Relaxed point defects in Al2TiO5 (Cmcm)

Each is one defect in a periodic cell, named by the atoms that it adds and removes. Nearby atoms may have rearranged, and its site needn't be the most stable one. Unless it was free, the lattice is the bulk crystal's, which may come from another functional.

One interstitial B atom (Al24BO60Ti12, charge +2, atomic moments summing to 0.9 μB), loosely relaxed in r2SCAN:
97
Lattice="3.5921 -9.347 0 8.9803 4.6735 0 3.5921 0 9.6707" pbc="T T T"
O 5.38 -7.991 0.375
Al 3.495 -7.96 0.519
Al 5.385 -3.367 0.535
Al 8.96 -3.372 0.547
Al 3.676 1.386 0.513
O 7.187 -2.927 0.641
O 3.546 -2.839 0.576
B 1.791 -0.152 0.559
Al 7.216 1.328 0.557
O 9.04 1.85 0.58
Al 1.798 -3.428 0.693
O 10.733 -2.939 0.692
O 5.419 1.733 0.67
O 5.357 -5.185 1.058
O 8.975 -5.1 1.126
O 10.767 -0.464 1.139
O 7.235 -0.408 1.135
O 3.147 -0.335 1.134
O 9.42 4.337 1.138
O 3.635 -7.154 2.326
O 7.138 -7.139 2.306
Ti 8.989 -6.41 2.413
O 5.401 -2.549 2.388
O 8.97 -2.493 2.448
Ti 7.181 -1.735 2.409
O 10.776 2.089 2.429
O 7.19 2.179 2.397
Ti 5.39 -6.345 2.463
Ti 3.576 -1.808 2.492
Ti 10.77 -1.772 2.451
Ti 9.005 2.87 2.512
O 5.403 -5.083 3.718
O 8.969 -5.095 3.707
O 12.557 -5.092 3.716
O 3.618 -0.414 3.704
O 7.16 -0.417 3.704
O 10.784 -0.438 3.715
O 5.396 -7.597 4.191
O 3.605 -2.956 4.208
O 7.183 -2.921 4.209
O 10.793 -2.933 4.186
O 8.97 1.72 4.219
O 5.364 1.756 4.169
Al 7.182 -8.057 4.31
Al 8.978 -3.372 4.282
Al 12.587 -3.387 4.324
Al 5.405 -3.344 4.268
Al 7.156 1.303 4.297
Al 10.777 1.284 4.314
Al 7.177 -1.309 5.343
Al 5.39 -6.024 5.391
Al 8.974 -5.985 5.363
Al 3.594 -1.306 5.364
Al 10.785 -1.325 5.383
Al 8.979 3.359 5.398
O 7.182 -6.439 5.485
O 10.766 -6.444 5.482
O 5.383 -1.771 5.474
O 8.973 -1.754 5.486
O 12.581 -1.763 5.467
O 10.791 2.899 5.481
O 5.395 -4.281 5.956
O 8.98 -4.256 5.969
O 12.598 -4.262 5.981
O 3.599 0.403 5.983
O 7.14 0.399 5.975
O 10.782 0.402 5.978
Ti 5.39 -2.999 7.176
Ti 8.996 -2.923 7.224
O 10.784 -2.19 7.239
Ti 7.204 1.707 7.242
O 8.98 2.496 7.25
Ti 7.149 -7.631 7.252
O 8.969 -6.883 7.28
O 5.388 -6.807 7.259
Ti 12.573 -2.94 7.262
O 3.624 -2.194 7.318
O 7.15 -2.188 7.317
Ti 10.766 1.709 7.258
O 8.969 -4.218 8.528
O 12.553 -4.247 8.545
O 6.918 -8.908 8.563
O 5.393 -4.128 8.608
O 7.438 0.435 8.556
O 10.804 0.428 8.553
Al 8.972 -5.939 8.981
O 9.014 -1.742 9.05
O 12.582 -1.74 9.023
Al 7.261 -1.312 9.031
Al 12.5 3.364 9.033
O 7.182 -6.419 9.056
O 10.754 -6.429 9.053
Al 12.566 -5.966 9.125
Al 10.798 -1.301 9.144
Al 14.351 -1.263 9.123
O 5.388 -1.149 9.097
O 10.75 2.924 9.054

One interstitial B atom (Al48BO120Ti24, charge +3), relaxed in r2SCAN:
193
Lattice="0 9.347 9.6707 0 9.347 -9.6707 -10.7763 9.347 0" pbc="T T T"
O -7.238 15.887 -9.06
O -1.848 11.088 -9
O -5.446 13.629 -8.531
O -10.33 18.338 -8.497
Ti -1.812 12.3 -7.25
O -5.399 16.238 -7.283
Ti -0.009 7.541 -7.166
O -3.611 11.562 -7.241
Ti -5.403 12.306 -7.243
O -8.979 16.127 -7.221
Ti -7.175 16.887 -7.167
O -3.602 8.932 -5.961
O -0.045 8.912 -5.978
O -5.385 13.611 -5.954
O -1.779 13.605 -5.962
O -7.139 18.259 -5.978
O -8.98 13.577 -5.949
O -0.01 6.406 -5.507
O -5.39 11.103 -5.459
O -1.779 11.096 -5.509
O -7.176 15.754 -5.507
O -3.579 15.778 -5.482
O -8.98 20.426 -5.503
Al -0.002 10.644 -5.36
Al -3.592 10.664 -5.376
Al -8.981 15.289 -5.349
Al -5.355 15.322 -5.348
Al -3.599 8.041 -4.293
Al -0.012 8.041 -4.257
Al -8.98 12.689 -4.278
Al -5.377 12.704 -4.288
Al -1.788 12.704 -4.297
Al -7.173 17.388 -4.26
Al -3.585 17.388 -4.292
Al -8.981 22.01 -4.285
O -1.799 7.581 -4.203
O -7.179 12.254 -4.164
O -3.576 12.263 -4.198
O -8.981 16.925 -4.233
O -5.386 16.93 -4.207
O -10.769 21.605 -4.214
O -3.581 9.765 -3.704
O -8.982 14.428 -3.696
O -5.384 14.433 -3.697
O -1.784 14.435 -3.701
O -10.76 19.112 -3.711
O -7.203 19.111 -3.712
Ti -1.795 6.399 -2.409
O -3.59 7.147 -2.413
O 0.001 7.174 -2.443
Ti -7.14 11.058 -2.423
Ti -3.569 11.073 -2.414
O -8.981 11.796 -2.392
O -5.371 11.845 -2.403
O -1.779 11.835 -2.421
Ti -5.391 15.746 -2.413
Ti -1.816 15.733 -2.422
Ti -8.981 15.782 -2.434
O -7.187 16.521 -2.443
O -3.595 16.494 -2.414
Ti -10.774 20.428 -2.405
Ti -7.189 20.427 -2.406
O -8.981 21.213 -2.426
O -8.982 14.463 -1.154
O -1.783 5.091 -1.127
O -6.93 9.778 -1.089
O -3.556 9.767 -1.123
O -5.404 14.438 -1.13
O -1.784 14.451 -1.117
O -10.769 19.117 -1.126
O -7.194 19.117 -1.127
O -3.627 19.114 -1.124
O -8.978 23.918 -1.048
Al -7.107 8.032 -0.654
Al -8.981 12.744 -0.706
O -8.981 16.936 -0.661
Al -0.076 17.379 -0.653
O -10.759 21.637 -0.651
O -7.202 21.636 -0.651
Al -1.826 3.373 -0.55
O -5.355 7.6 -0.601
O -1.778 7.586 -0.639
O -10.767 12.253 -0.617
O -7.196 12.253 -0.616
O -3.57 12.277 -0.636
Al -5.359 12.72 -0.552
O -5.407 16.934 -0.64
O -1.829 16.948 -0.601
Al -3.56 8.043 -0.53
Al -1.777 12.722 -0.527
Al -10.767 17.385 -0.539
Al -7.194 17.384 -0.54
Al -3.625 17.389 -0.531
Al -8.98 22.084 -0.529
Al -5.408 22.068 -0.528
O -8.981 10.68 0.397
Al -0.098 1.39 0.522
Al -5.378 6.003 0.544
Al -1.784 5.981 0.546
Al -7.086 10.737 0.522
Al -3.549 10.667 0.543
Al -8.981 15.296 0.531
Al -5.4 15.328 0.543
Al -1.805 15.352 0.544
Al -10.765 20.006 0.549
Al -7.196 20.006 0.548
Al -3.635 20.013 0.542
B -8.98 9.186 0.58
O -1.77 11.122 0.647
O -10.762 15.755 0.646
O -7.199 15.755 0.646
O -5.414 20.468 0.647
O -10.72 25.234 0.609
O -3.578 6.425 0.657
O -5.336 11.089 0.671
O -3.607 15.772 0.655
O -8.981 20.448 0.657
Al -8.98 24.61 0.697
O -8.982 13.481 1.045
O -1.803 4.25 1.125
O -3.557 8.939 1.137
O -5.381 13.597 1.123
O -1.736 13.63 1.141
O -10.763 18.273 1.127
O -7.198 18.273 1.126
O -3.629 18.286 1.136
O -7.631 8.992 1.176
O -8.979 22.911 1.154
O -10.742 11.55 2.309
O -7.219 11.551 2.308
O -1.779 6.867 2.421
Ti -3.562 7.63 2.418
O -3.573 11.563 2.428
Ti -5.372 12.301 2.419
Ti -1.78 12.307 2.428
O -8.98 16.171 2.425
O -5.405 16.215 2.422
O -1.784 16.243 2.377
Ti -10.769 16.967 2.41
Ti -7.19 16.968 2.409
Ti -3.621 16.977 2.417
O -10.774 20.864 2.442
O -7.186 20.864 2.442
Ti -8.98 12.341 2.457
Ti -8.98 21.584 2.454
O -3.58 8.933 3.71
O -8.98 13.608 3.711
O -5.405 13.605 3.708
O -1.797 13.611 3.719
O -10.771 18.274 3.709
O -7.189 18.274 3.709
O -5.406 11.096 4.161
O -1.795 11.102 4.212
O -10.772 15.768 4.207
O -7.189 15.768 4.207
O -3.603 15.777 4.188
O -8.98 20.431 4.218
Al -1.788 5.983 4.293
Al -7.183 10.644 4.31
Al -3.593 10.664 4.294
Al -0.007 10.652 4.301
Al -5.396 15.33 4.291
Al -1.829 15.319 4.332
Al -8.98 15.354 4.258
Al -7.177 19.999 4.301
Al -5.397 12.705 5.373
Al -1.808 12.702 5.384
Al -10.774 17.382 5.354
Al -7.186 17.382 5.353
O -1.781 7.591 5.503
O -7.191 12.258 5.457
O -3.609 12.263 5.472
O -0.004 12.254 5.506
O -8.98 16.925 5.482
O -5.402 16.938 5.501
O -8.981 14.407 5.949
O -3.605 9.765 5.966
O -5.4 14.436 5.969
O -1.801 14.43 5.979
O -10.762 19.09 5.986
O -7.2 19.09 5.986
Ti -0.045 11.058 7.247
Ti -8.98 15.681 7.176
Ti -5.369 15.734 7.248
Ti -3.616 11.073 7.257
O -5.406 11.835 7.25
O -1.814 11.843 7.266
O -10.742 16.49 7.331
O -7.218 16.491 7.33
O -0.253 9.778 8.58
O -5.401 14.45 8.553
O -3.615 12.277 9.034
O -8.979 17.54 9.12

One interstitial B atom (Al24BO60Ti12, charge +3), loosely relaxed in HSE06:
97
Lattice="3.5921 -9.347 0 8.9803 4.6735 0 3.5921 0 9.6707" pbc="T T T"
O 5.382 -8.017 0.396
Al 3.497 -7.954 0.519
Al 5.392 -3.369 0.519
Al 8.96 -3.366 0.539
Al 7.21 1.328 0.544
Al 3.676 1.391 0.52
O 3.549 -2.817 0.613
B 1.793 -0.165 0.581
O 9.039 1.868 0.613
Al 1.798 -3.427 0.685
O 7.181 -2.915 0.666
O 10.735 -2.935 0.698
O 5.42 1.739 0.694
O 5.356 -5.181 1.058
O 8.969 -5.095 1.126
O 10.774 -0.458 1.14
O 7.239 -0.4 1.137
O 3.142 -0.357 1.171
O 9.425 4.319 1.169
O 3.638 -7.138 2.325
O 7.133 -7.112 2.31
Ti 8.968 -6.377 2.41
O 5.364 -2.47 2.389
O 8.972 -2.455 2.448
Ti 10.775 -1.758 2.448
Ti 7.204 -1.704 2.409
O 10.783 2.124 2.444
O 7.217 2.253 2.393
Ti 5.382 -6.323 2.464
Ti 3.589 -1.796 2.497
Ti 8.986 2.884 2.516
O 5.395 -5.076 3.713
O 8.968 -5.094 3.702
O 12.547 -5.113 3.699
O 3.631 -0.437 3.687
O 7.166 -0.407 3.7
O 10.791 -0.439 3.712
O 5.368 1.759 4.147
O 5.397 -7.602 4.176
O 3.598 -2.935 4.159
O 7.178 -2.911 4.187
O 10.795 -2.931 4.174
O 8.976 1.738 4.17
Al 7.185 -8.051 4.307
Al 8.978 -3.367 4.281
Al 12.586 -3.385 4.324
Al 5.408 -3.346 4.278
Al 7.152 1.304 4.313
Al 10.776 1.272 4.323
Al 7.177 -1.309 5.34
Al 5.39 -6.03 5.39
Al 8.975 -5.987 5.364
Al 3.592 -1.306 5.387
Al 10.786 -1.332 5.38
Al 8.979 3.359 5.421
O 10.772 -6.459 5.483
O 7.182 -6.448 5.487
O 5.377 -1.782 5.471
O 8.97 -1.763 5.486
O 12.583 -1.775 5.471
O 10.791 2.886 5.475
O 5.385 -4.285 5.956
O 8.977 -4.257 5.966
O 12.601 -4.265 5.971
O 3.593 0.403 5.974
O 7.148 0.396 5.982
O 10.781 0.399 5.979
Ti 5.392 -3.023 7.173
Ti 8.998 -2.936 7.213
O 10.782 -2.215 7.237
Ti 7.204 1.688 7.25
O 8.981 2.467 7.248
Ti 7.147 -7.644 7.253
O 8.972 -6.907 7.277
O 5.389 -6.831 7.259
Ti 12.572 -2.954 7.26
O 3.627 -2.216 7.314
O 7.144 -2.209 7.312
Ti 10.765 1.688 7.26
O 8.963 -4.217 8.523
O 12.547 -4.247 8.538
O 6.941 -8.915 8.569
O 5.395 -4.125 8.61
O 7.426 0.43 8.574
O 10.804 0.426 8.55
O 7.188 -6.428 9.046
O 10.75 -6.44 9.048
Al 8.972 -5.932 8.975
O 9.012 -1.751 9.043
O 12.579 -1.75 9.016
Al 7.263 -1.319 9.011
O 10.75 2.914 9.049
Al 12.498 3.358 9.018
Al 12.564 -5.963 9.124
Al 10.798 -1.302 9.142
Al 14.351 -1.27 9.127
O 5.389 -1.172 9.127

One interstitial B atom (Al24BO60Ti12, charge +2, atomic moments summing to 0.9 μB), loosely relaxed in HSE06:
97
Lattice="3.5921 -9.347 0 8.9803 4.6735 0 3.5921 0 9.6707" pbc="T T T"
O 5.368 -7.983 0.37
Al 3.491 -7.951 0.525
Al 5.387 -3.364 0.547
Al 8.963 -3.369 0.536
Al 7.215 1.323 0.544
Al 3.679 1.392 0.506
O 7.199 -2.918 0.631
O 3.54 -2.833 0.588
B 1.8 -0.139 0.552
O 9.037 1.872 0.592
Al 1.799 -3.431 0.7
O 10.729 -2.939 0.703
O 5.425 1.74 0.688
O 5.354 -5.19 1.06
O 8.974 -5.097 1.125
O 10.761 -0.469 1.138
O 7.232 -0.409 1.135
O 3.147 -0.306 1.106
O 9.44 4.329 1.166
O 3.631 -7.135 2.327
O 7.135 -7.094 2.295
Ti 8.968 -6.386 2.411
O 5.44 -2.567 2.385
Ti 7.183 -1.734 2.406
O 10.724 2.061 2.446
O 7.215 2.23 2.392
Ti 5.383 -6.332 2.464
O 8.97 -2.475 2.452
Ti 3.587 -1.768 2.486
Ti 10.765 -1.763 2.452
Ti 9.007 2.868 2.504
O 5.403 -5.087 3.717
O 8.966 -5.092 3.701
O 12.56 -5.113 3.697
O 3.608 -0.388 3.73
O 7.159 -0.417 3.696
O 10.786 -0.448 3.717
O 5.394 -7.592 4.188
O 3.609 -2.95 4.214
O 7.188 -2.912 4.212
O 10.793 -2.938 4.178
O 8.968 1.74 4.196
O 5.367 1.768 4.151
Al 7.182 -8.059 4.333
Al 8.975 -3.367 4.291
Al 12.586 -3.389 4.323
Al 5.403 -3.339 4.251
Al 7.153 1.299 4.303
Al 10.792 1.279 4.312
Al 3.595 -1.305 5.344
Al 7.179 -1.307 5.336
Al 5.389 -6.027 5.39
Al 8.975 -5.984 5.362
Al 10.781 -1.33 5.385
Al 8.981 3.352 5.406
O 7.185 -6.448 5.495
O 10.766 -6.448 5.485
O 5.387 -1.771 5.483
O 8.973 -1.761 5.498
O 12.577 -1.771 5.476
O 10.788 2.889 5.49
O 5.404 -4.284 5.955
O 8.974 -4.258 5.973
O 12.593 -4.267 5.97
O 3.603 0.399 6.015
O 7.146 0.402 5.971
O 10.772 0.401 5.978
Ti 5.393 -3.014 7.167
Ti 8.99 -2.938 7.232
O 10.781 -2.22 7.237
Ti 7.206 1.694 7.244
O 8.981 2.474 7.247
Ti 7.149 -7.643 7.264
O 8.971 -6.909 7.288
O 5.386 -6.83 7.252
Ti 12.571 -2.952 7.257
O 3.625 -2.225 7.327
O 7.149 -2.213 7.328
Ti 10.769 1.697 7.254
O 8.972 -4.221 8.532
O 12.56 -4.249 8.535
O 7.446 0.437 8.542
O 10.803 0.425 8.549
O 6.915 -8.905 8.581
O 5.384 -4.124 8.609
O 7.174 -6.42 9.05
O 10.758 -6.432 9.047
Al 8.97 -5.944 8.985
O 9.014 -1.749 9.05
O 12.586 -1.744 9.002
Al 7.258 -1.313 9.042
O 10.749 2.918 9.045
Al 12.503 3.363 9.017
Al 12.569 -5.966 9.122
Al 10.799 -1.304 9.147
Al 14.348 -1.257 9.119
O 5.383 -1.132 9.096

One interstitial B atom (Al24BO60Ti12, charge +1), loosely relaxed in HSE06:
97
Lattice="3.5921 -9.347 0 8.9803 4.6735 0 3.5921 0 9.6707" pbc="T T T"
Al 3.597 -7.933 0.487
Al 8.981 -3.369 0.544
Al 3.577 1.437 0.5
O 5.378 -7.463 0.567
Al 5.376 -3.296 0.583
O 7.19 -2.895 0.644
O 3.535 -2.823 0.632
Al 7.201 1.346 0.597
O 9.043 1.84 0.638
Al 1.797 -3.473 0.651
O 10.784 -2.971 0.664
O 5.378 1.74 0.66
B 1.797 -0.807 0.922
O 8.972 -5.096 1.128
O 5.34 -5.028 1.139
O 10.771 -0.505 1.135
O 3.131 -0.277 1.095
O 9.438 4.382 1.094
O 7.232 -0.395 1.152
O 7.17 -7.108 2.38
Ti 5.383 -6.352 2.401
Ti 9.014 -6.395 2.411
O 8.969 -2.494 2.43
O 12.585 -2.476 2.403
O 5.349 -2.418 2.377
Ti 3.355 -1.812 2.441
Ti 7.161 -1.717 2.411
O 7.233 2.242 2.381
Ti 10.77 -1.796 2.457
Ti 9.21 2.849 2.457
O 10.777 1.723 2.622
O 5.376 -5.076 3.703
O 8.964 -5.105 3.708
O 12.698 -5.138 3.694
O 3.495 -0.44 3.675
O 7.188 -0.405 3.698
O 10.77 -0.545 3.775
O 5.392 -7.58 4.169
Al 5.378 -3.335 4.229
O 10.777 -3.008 4.201
O 3.594 -2.929 4.224
O 7.164 -2.909 4.174
O 5.386 1.743 4.155
O 8.99 1.739 4.246
Al 7.178 -8.052 4.255
Al 8.958 -3.384 4.284
Al 12.592 -3.411 4.285
Al 7.189 1.328 4.272
Al 10.783 1.175 4.376
Al 5.378 -6.021 5.337
Al 3.589 -1.307 5.331
Al 7.171 -1.287 5.335
Al 8.973 -5.994 5.362
Al 10.773 -1.397 5.42
Al 9.01 3.335 5.373
O 7.18 -6.44 5.468
O 10.777 -6.422 5.475
O 5.384 -1.759 5.481
O 8.951 -1.783 5.497
O 12.572 -1.795 5.48
O 10.808 2.865 5.55
O 3.605 0.411 5.945
O 5.385 -4.282 5.952
O 8.94 -4.266 5.978
O 12.597 -4.286 5.962
O 7.163 0.423 5.966
O 10.786 0.351 6.029
Ti 7.174 -7.614 7.211
O 5.382 -6.868 7.237
O 8.972 -6.877 7.245
Ti 5.388 -3.031 7.182
Ti 8.974 -2.969 7.242
Ti 12.582 -2.978 7.24
O 10.768 -2.248 7.244
Ti 7.184 1.741 7.223
O 3.638 -2.23 7.349
O 7.14 -2.203 7.333
Ti 10.773 1.693 7.274
O 8.993 2.448 7.264
O 7.093 -8.9 8.53
O 12.585 -4.253 8.539
O 7.266 0.463 8.543
O 5.383 -4.181 8.592
O 8.954 -4.206 8.562
O 10.809 0.437 8.586
O 7.155 -6.389 8.987
O 10.781 -6.375 8.996
O 12.582 -1.759 9.014
Al 7.248 -1.28 9.009
Al 12.515 3.377 9.014
Al 12.572 -5.969 9.128
Al 8.965 -5.925 9.119
O 8.996 -1.706 9.063
Al 14.351 -1.307 9.113
O 10.769 2.935 9.068
O 5.391 -1.449 9.22
Al 10.802 -1.294 9.162

One interstitial S atom (Al24O60STi12, charge -2), loosely relaxed in r2SCAN:
97
Lattice="3.5921 -9.347 0 8.9803 4.6735 0 3.5921 0 9.6707" pbc="T T T"
Al 1.752 -3.383 0.511
Al 5.442 -3.388 0.5
O 3.598 -2.901 0.533
Al 7.174 1.317 0.537
Al 3.591 -8.04 0.572
O 5.392 -7.577 0.621
Al 8.993 -3.348 0.567
O 7.21 -2.862 0.59
O 10.775 -2.889 0.612
Al 3.586 1.297 0.596
O 5.39 1.751 0.623
O 8.95 1.793 0.605
O 5.812 -5.091 1.029
O 10.362 -0.414 1.031
O 8.986 -5.092 1.116
O 3.594 -0.46 1.141
O 7.182 -0.4 1.121
O 8.965 4.239 1.12
O 7.229 -7.227 2.414
Ti 8.943 -6.416 2.411
Ti 5.269 -6.282 2.413
S 3.598 -4.809 2.412
O 12.574 -2.759 2.412
O 5.418 -2.506 2.41
O 8.94 -2.534 2.412
Ti 3.604 -1.81 2.414
Ti 7.227 -1.725 2.413
Ti 10.904 -1.605 2.414
O 7.174 2.184 2.415
O 10.755 2.171 2.411
Ti 8.963 2.939 2.414
O 8.988 -5.095 3.698
O 12.563 -5.112 3.709
O 3.593 -0.455 3.69
O 7.177 -0.396 3.704
O 5.815 -5.093 3.797
O 10.37 -0.413 3.8
Al 7.177 -8.048 4.243
O 5.394 -7.577 4.207
Al 8.991 -3.348 4.245
O 7.202 -2.863 4.227
O 10.778 -2.89 4.207
O 5.389 1.75 4.21
O 8.952 1.79 4.226
Al 5.436 -3.387 4.311
Al 12.574 -3.369 4.252
O 3.595 -2.9 4.291
Al 7.175 1.316 4.304
Al 10.734 1.29 4.319
Al 5.44 -5.99 5.374
Al 8.98 -5.974 5.364
O 12.583 -1.717 5.444
Al 3.592 -1.312 5.374
Al 7.186 -1.298 5.364
Al 10.742 -1.318 5.376
Al 8.966 3.365 5.379
O 7.222 -6.445 5.547
O 10.759 -6.414 5.496
O 8.955 -1.754 5.542
O 5.398 -1.732 5.496
O 10.764 2.935 5.481
O 12.567 -4.251 5.946
O 8.979 -4.248 5.936
O 3.587 0.418 5.948
O 5.351 -4.253 5.983
O 7.187 0.417 5.972
O 10.822 0.416 5.994
O 5.397 -6.868 7.24
Ti 5.385 -2.923 7.249
Ti 8.969 -2.933 7.232
Ti 12.569 -2.927 7.232
O 10.772 -2.2 7.208
Ti 10.778 1.747 7.247
O 8.986 2.478 7.22
Ti 7.193 -7.611 7.253
O 8.991 -6.883 7.288
O 3.584 -2.167 7.256
O 7.17 -2.182 7.273
Ti 7.19 1.727 7.273
O 7.181 -8.924 8.547
O 5.431 -4.252 8.513
O 8.951 -4.268 8.499
O 12.576 -4.243 8.533
O 10.771 0.433 8.54
O 7.185 0.41 8.566
O 12.555 -1.749 8.929
O 7.187 -6.393 9.048
O 10.816 -6.448 8.964
O 5.368 -1.738 9.021
O 8.998 -1.739 8.995
O 10.76 2.942 9.008
Al 9.028 -5.995 9.125
Al 12.57 -5.967 9.128
Al 7.185 -1.324 9.121
Al 10.785 -1.295 9.124
Al 14.334 -1.31 9.12
Al 12.558 3.37 9.125

One interstitial S atom (Al24O60STi12), loosely relaxed in r2SCAN:
97
Lattice="3.5921 -9.347 0 8.9803 4.6735 0 3.5921 0 9.6707" pbc="T T T"
Al 3.633 -8.091 0.526
Al 1.761 -3.415 0.496
Al 8.941 -3.38 0.513
Al 5.37 -3.342 0.522
Al 7.181 1.31 0.541
O 5.404 -7.575 0.628
O 10.764 -2.982 0.614
O 3.56 -2.9 0.576
O 7.166 -2.924 0.627
Al 3.594 1.322 0.568
O 5.392 1.75 0.633
O 8.974 1.757 0.611
O 10.417 -0.489 1.002
O 8.963 -5.092 1.115
O 3.586 -0.425 1.134
O 7.178 -0.418 1.116
O 8.996 4.21 1.099
O 5.315 -5.07 1.152
Ti 10.855 -1.856 2.23
O 7.191 -7.17 2.409
Ti 8.965 -6.396 2.415
O 12.6 -2.795 2.355
O 5.384 -2.494 2.418
O 8.959 -2.489 2.413
Ti 3.59 -1.73 2.424
Ti 7.194 -1.717 2.419
O 7.179 2.185 2.41
Ti 8.97 2.933 2.406
Ti 5.327 -6.406 2.485
O 10.769 2.208 2.458
S 3.389 -4.839 2.664
O 9.009 -5.067 3.693
O 12.546 -5.124 3.707
O 3.597 -0.411 3.705
O 7.177 -0.39 3.697
O 10.959 -0.304 3.667
O 5.81 -5.103 3.771
O 10.803 -2.839 4.14
O 5.387 -7.586 4.203
O 7.208 -2.858 4.218
O 8.972 1.743 4.215
O 5.387 1.77 4.192
Al 7.194 -8.03 4.287
Al 5.448 -3.371 4.306
Al 12.572 -3.393 4.261
Al 9 -3.316 4.251
O 3.62 -2.855 4.305
Al 7.176 1.324 4.3
Al 10.768 1.432 4.364
Al 5.449 -5.969 5.394
Al 8.988 -5.959 5.355
O 9.018 -1.704 5.436
Al 3.613 -1.292 5.401
Al 7.212 -1.286 5.371
Al 10.817 -1.31 5.406
Al 8.951 3.364 5.388
O 7.222 -6.443 5.534
O 10.762 -6.418 5.487
O 5.417 -1.708 5.518
O 12.609 -1.725 5.459
O 10.758 2.965 5.493
O 9 -4.229 5.936
O 12.539 -4.249 5.938
O 10.752 0.432 5.948
O 5.364 -4.24 5.964
O 3.595 0.43 5.961
O 7.187 0.434 5.97
Ti 5.402 -2.899 7.232
Ti 8.986 -2.948 7.241
Ti 12.567 -2.95 7.233
O 3.578 -2.186 7.243
O 7.216 -2.177 7.232
O 10.776 -2.186 7.207
Ti 7.202 -7.613 7.259
O 5.39 -6.863 7.25
O 8.982 -6.859 7.297
Ti 7.173 1.731 7.272
Ti 10.766 1.736 7.265
O 8.97 2.485 7.253
O 7.197 -8.945 8.53
O 5.43 -4.253 8.495
O 8.981 -4.26 8.537
O 12.567 -4.271 8.516
O 10.781 0.412 8.53
O 7.186 0.423 8.556
O 10.775 -6.407 9.041
O 12.539 -1.799 8.966
O 5.38 -1.745 8.98
O 8.982 -1.745 9.019
Al 14.322 -1.311 9.039
O 10.767 2.92 9.017
O 7.153 -6.431 9.057
Al 8.967 -5.992 9.144
Al 12.564 -5.992 9.127
Al 7.176 -1.311 9.125
Al 10.767 -1.311 9.13
Al 12.568 3.341 9.105

One interstitial S atom (Al24O60STi12, charge +2), loosely relaxed in r2SCAN:
97
Lattice="3.5921 -9.347 0 8.9803 4.6735 0 3.5921 0 9.6707" pbc="T T T"
Al 1.768 -3.217 0.419
Al 3.661 -8.091 0.51
Al 5.383 -3.357 0.535
Al 8.941 -3.363 0.542
Al 3.625 1.324 0.506
Al 7.188 1.309 0.546
O 5.422 -7.59 0.611
O 3.578 -2.889 0.58
O 7.172 -2.92 0.631
O 5.402 1.764 0.637
O 8.977 1.755 0.611
O 10.799 -2.935 0.681
O 5.343 -5.108 1.129
O 8.997 -5.082 1.126
O 3.606 -0.396 1.112
O 7.184 -0.418 1.13
O 8.974 4.222 1.092
O 10.835 -0.271 1.221
O 7.192 -7.147 2.415
Ti 5.415 -6.477 2.407
Ti 8.998 -6.392 2.415
S 2.962 -4.823 2.402
O 12.671 -2.812 2.416
O 5.368 -2.485 2.413
O 8.967 -2.514 2.416
Ti 10.857 -2.138 2.417
Ti 3.595 -1.669 2.411
Ti 7.167 -1.724 2.42
O 7.19 2.183 2.409
O 10.776 2.267 2.41
Ti 8.969 2.955 2.412
O 10.843 -0.276 3.589
O 5.342 -5.105 3.691
O 8.994 -5.078 3.703
O 12.565 -5.126 3.733
O 3.608 -0.398 3.713
O 7.184 -0.42 3.702
O 5.426 -7.589 4.217
O 3.578 -2.892 4.24
O 7.17 -2.917 4.201
O 10.802 -2.935 4.154
O 8.974 1.749 4.205
O 5.399 1.768 4.187
Al 7.218 -8.023 4.305
Al 5.382 -3.358 4.286
Al 8.94 -3.363 4.305
Al 12.646 -3.419 4.31
Al 7.184 1.309 4.292
Al 10.747 1.451 4.394
Al 5.397 -5.98 5.361
Al 8.989 -5.971 5.368
O 12.567 -1.759 5.446
O 9.022 -1.747 5.427
Al 3.602 -1.297 5.392
Al 7.198 -1.303 5.374
Al 8.954 3.354 5.406
O 7.197 -6.409 5.482
O 10.767 -6.424 5.488
O 5.396 -1.747 5.489
Al 10.798 -1.321 5.526
O 10.766 2.963 5.505
O 10.76 0.422 5.934
O 5.39 -4.258 5.958
O 12.573 -4.257 5.974
O 8.998 -4.244 5.962
O 3.616 0.429 5.965
O 7.189 0.42 5.958
Ti 7.211 -7.611 7.234
O 5.389 -6.846 7.247
Ti 5.393 -2.924 7.208
O 3.588 -2.189 7.242
O 7.202 -2.189 7.225
Ti 7.186 1.732 7.241
O 8.98 2.485 7.243
O 8.979 -6.853 7.274
Ti 8.979 -2.955 7.266
Ti 12.587 -2.965 7.259
O 10.801 -2.184 7.258
Ti 10.769 1.734 7.279
O 7.175 -8.923 8.523
O 8.981 -4.255 8.542
O 5.372 -4.243 8.549
O 12.589 -4.247 8.548
O 7.212 0.426 8.527
O 10.792 0.41 8.533
O 10.789 -6.41 9.024
O 5.386 -1.707 8.973
O 8.995 -1.749 9.011
Al 14.385 -1.311 8.976
O 10.769 2.92 9.001
O 7.171 -6.427 9.054
Al 8.991 -5.986 9.118
Al 12.575 -5.983 9.132
O 12.608 -1.747 9.077
Al 7.208 -1.291 9.1
Al 10.785 -1.308 9.145
Al 12.551 3.366 9.084
